Relaxed surfaces of Sr16As2Ge3Te7 (P1)

Miller indices refer to the conventional cell with roughly a = 9.7 Å, b = 9.7 Å, c = 9.9 Å, alpha = 90.0°, beta = 90.0°, gamma = 90.0°. A slab's termination, or an adsorbate's site, needn't be the most stable one. Unless it was free, the lattice is the bulk crystal's, which may come from another functional.

A (100) slab (4 As, 6 Ge, 32 Sr and 14 Te atoms), relaxed in r2SCAN+rVV10 with the first 32 atoms held:
56
Lattice="9.6898 0 0 -0.0582 9.9211 0 0 0 34.7605" pbc="T T F"
Sr 9.175 0.485 12.533
Sr 5.33 1.992 12.529
Te 8.569 3.71 13.176
Te 5.936 8.682 13.178
Sr 5.442 5.388 13.72
Sr 8.991 6.983 13.693
Te 2.372 6.245 14.465
Sr 1.835 2.926 14.844
Sr 2.969 9.561 14.829
As 0.007 0.023 15.612
Ge 4.827 2.471 15.609
Sr 7.828 2.971 16.238
Sr 6.596 9.532 16.233
Te 7.243 6.253 16.625
Sr 4.184 5.37 17.37
Sr 0.616 7.013 17.391
Te 1.052 3.723 17.933
Te 3.685 8.677 17.925
Sr 0.707 0.45 18.706
Sr 4.167 2.037 18.69
Te 7.286 1.236 19.317
Sr 7.873 4.543 19.796
Sr 6.583 7.865 19.785
Ge 4.848 4.979 20.389
Ge 9.616 7.447 20.386
Sr 1.867 4.395 21.039
Sr 2.917 7.997 21.045
As 2.399 1.23 21.535
Sr 9.176 0.492 22.224
Sr 5.332 1.999 22.219
Te 8.57 3.717 22.867
Te 5.938 8.69 22.869
Te 1.072 3.311 8.253
Te 3.712 9.09 8.26
Sr 2.393 6.2 8.361
Sr 0.704 0.176 9.085
Sr 4.144 2.307 9.073
Te 7.269 1.238 9.844
Sr 7.941 4.441 9.946
Sr 6.528 7.955 9.943
Ge 4.768 5.151 10.58
Ge 0.007 7.246 10.586
Sr 1.804 4.301 11.404
Sr 2.977 8.087 11.414
As 2.399 1.227 12.024
Sr 5.514 5.508 23.323
Sr 9.128 6.952 23.576
Sr 1.864 2.725 24.335
Te 2.469 6.047 24.525
Sr 2.875 9.397 24.675
As 9.667 0.323 25.25
Ge 4.843 2.013 25.461
Sr 7.823 2.919 25.836
Sr 6.798 9.335 25.898
Te 7.076 6.106 26.344
Sr 4.302 4.599 26.912

A (100) slab (4 As, 6 Ge, 32 Sr and 14 Te atoms), relaxed in r2SCAN+rVV10 with the first 31 atoms held:
56
Lattice="9.6898 0 0 -0.0582 9.9211 0 0 0 34.395" pbc="T T F"
Sr 1.865 4.387 12.114
Sr 2.916 7.989 12.121
As 2.397 1.223 12.611
Sr 9.175 0.485 13.3
Sr 5.33 1.992 13.295
Te 8.569 3.71 13.942
Te 5.936 8.682 13.944
Sr 5.442 5.388 14.486
Sr 8.991 6.983 14.459
Te 2.372 6.245 15.231
Sr 1.835 2.926 15.61
Sr 2.969 9.561 15.595
As 0.007 0.023 16.378
Ge 4.827 2.471 16.375
Sr 7.828 2.971 17.004
Sr 6.596 9.532 16.999
Te 7.243 6.253 17.391
Sr 4.184 5.37 18.136
Sr 0.616 7.013 18.157
Te 1.052 3.723 18.699
Te 3.685 8.677 18.691
Sr 0.707 0.45 19.472
Sr 4.167 2.037 19.456
Te 7.286 1.236 20.083
Sr 7.873 4.543 20.562
Sr 6.583 7.865 20.551
Ge 4.848 4.979 21.155
Ge 9.616 7.447 21.152
Sr 1.867 4.395 21.805
Sr 2.917 7.997 21.811
As 2.399 1.23 22.301
Te 7.238 6.195 7.874
Sr 4.253 5.672 8.604
Sr 0.531 6.711 8.61
Te 1.486 3.598 8.838
Te 3.297 8.786 8.841
Sr 0.686 0.488 9.924
Sr 4.145 1.969 9.935
Te 7.265 1.236 10.539
Sr 7.809 4.451 10.671
Sr 6.654 7.941 10.667
Ge 4.843 4.96 11.512
Ge 9.62 7.439 11.513
Sr 5.35 1.884 22.936
Sr 9.152 0.62 22.966
Te 8.549 3.868 23.672
Te 5.974 8.53 23.693
Sr 9.08 7.062 24.113
Sr 5.356 5.309 24.179
Te 2.373 6.248 24.914
Sr 1.976 2.969 25.34
Sr 2.799 9.516 25.325
As 9.61 0.457 26.012
Ge 4.951 2.098 26.016
Sr 7.799 2.95 26.609
Sr 6.7 9.542 26.591

A (010) slab (4 As, 6 Ge, 32 Sr and 14 Te atoms), relaxed in r2SCAN+rVV10 with the first 32 atoms held:
56
Lattice="9.6908 0 0 -0.008 9.9212 0 0 0 34.7263" pbc="T T F"
Te 8.589 3.754 11.9
As 5.965 8.774 11.896
Sr 8.956 0.442 12.517
Sr 5.48 2.011 12.454
Te 2.36 1.332 13.227
Sr 1.803 4.642 13.706
Sr 3.121 7.976 13.67
Ge 0.04 7.544 14.333
Ge 4.822 5.04 14.367
Sr 6.65 8.023 14.833
Sr 7.844 4.628 14.965
Te 7.305 1.337 15.479
Sr 0.67 0.494 16.143
Sr 4.221 2.163 16.119
Te 1.059 3.776 16.771
Te 3.747 8.796 16.784
Sr 0.67 7.061 17.337
Sr 4.229 5.493 17.39
Te 7.299 6.325 18.082
Sr 7.819 3.055 18.523
Sr 6.654 9.553 18.669
Ge 4.821 2.599 19.15
As 0.05 0.098 19.188
Sr 1.826 3.035 19.838
Sr 3.136 9.599 19.89
Te 2.366 6.327 20.254
Sr 8.968 7.127 21.033
Sr 5.472 5.663 21.073
Te 8.591 3.811 21.59
As 5.967 8.831 21.586
Sr 5.482 2.068 22.144
Sr 8.958 0.499 22.206
Sr 4.34 4.696 7.853
Te 7.135 6.133 8.406
Sr 7.787 2.933 8.915
Sr 6.793 9.344 9.047
Ge 4.799 2.077 9.273
As 0 0.338 9.552
Sr 3.005 9.404 10.057
Te 2.484 6.086 10.25
Sr 1.82 2.802 10.271
Sr 9.139 7.034 11.131
Sr 5.565 5.737 11.462
Te 2.361 1.398 22.796
Sr 1.785 4.626 23.331
Sr 3.164 8.139 23.294
Ge 0.096 7.431 24.132
Ge 4.779 5.313 24.203
Sr 6.583 8.162 24.618
Sr 7.962 4.621 24.814
Te 7.289 1.428 24.97
Sr 0.67 0.297 25.744
Sr 4.211 2.533 25.747
Sr 2.466 6.382 26.409
Te 3.766 9.287 26.433
Te 1.108 3.483 26.462

A (001) slab (4 As, 6 Ge, 32 Sr and 14 Te atoms), relaxed in r2SCAN+rVV10 with the first 31 atoms held:
56
Lattice="9.6898 0 0 -0.0016 9.6908 0 0 0 35.1118" pbc="T T F"
Ge 4.766 9.637 12.099
Sr 1.775 0.711 12.555
Sr 7.767 9.008 12.599
Te 8.509 2.378 13.34
Te 0.991 7.312 13.35
Sr 1.806 4.206 14.019
Sr 7.811 5.448 14.168
Ge 4.787 4.855 14.603
Sr 5.382 1.833 15.018
Sr 4.123 7.874 14.998
Te 2.312 1.088 15.875
Te 7.182 8.618 15.881
Sr 8.931 1.859 16.613
Sr 0.555 7.852 16.64
Ge 9.554 4.857 17.072
Sr 6.521 5.457 17.491
Sr 2.856 4.196 17.621
Te 5.877 2.372 18.312
Te 3.624 7.317 18.304
Sr 2.91 0.721 19.19
Sr 6.535 9.007 19.16
As 9.578 9.628 19.573
Sr 9.057 3.015 20.037
Sr 0.587 6.534 19.997
As 2.279 3.704 20.775
Te 7.167 5.922 20.783
Sr 5.212 3.019 21.544
Sr 4.047 6.549 21.584
Ge 4.708 9.629 22.02
Sr 1.717 0.703 22.476
Sr 7.709 9 22.52
Te 6.067 2.149 8.301
Sr 4.301 4.673 8.311
Te 3.565 7.629 8.254
Sr 6.604 8.86 9.208
Sr 2.953 0.872 9.273
Sr 9 2.854 10.03
Sr 0.748 6.781 10.032
As 9.62 9.646 10.03
As 2.351 3.857 10.582
Te 7.226 5.785 10.576
Sr 5.33 2.972 11.624
Sr 4.145 6.625 11.668
Te 8.479 2.31 23.244
Te 0.937 7.279 23.234
Sr 7.835 5.35 23.957
Sr 1.822 4.24 24.381
Ge 4.814 5.034 24.473
Sr 4.148 8.074 24.739
Sr 5.334 1.985 25.017
Te 2.309 0.865 25.905
Te 7.06 8.971 26.128
Sr 9.065 1.978 26.549
Sr 0.385 7.691 26.461
Ge 9.186 4.901 26.713
Sr 6.361 5.762 27.21
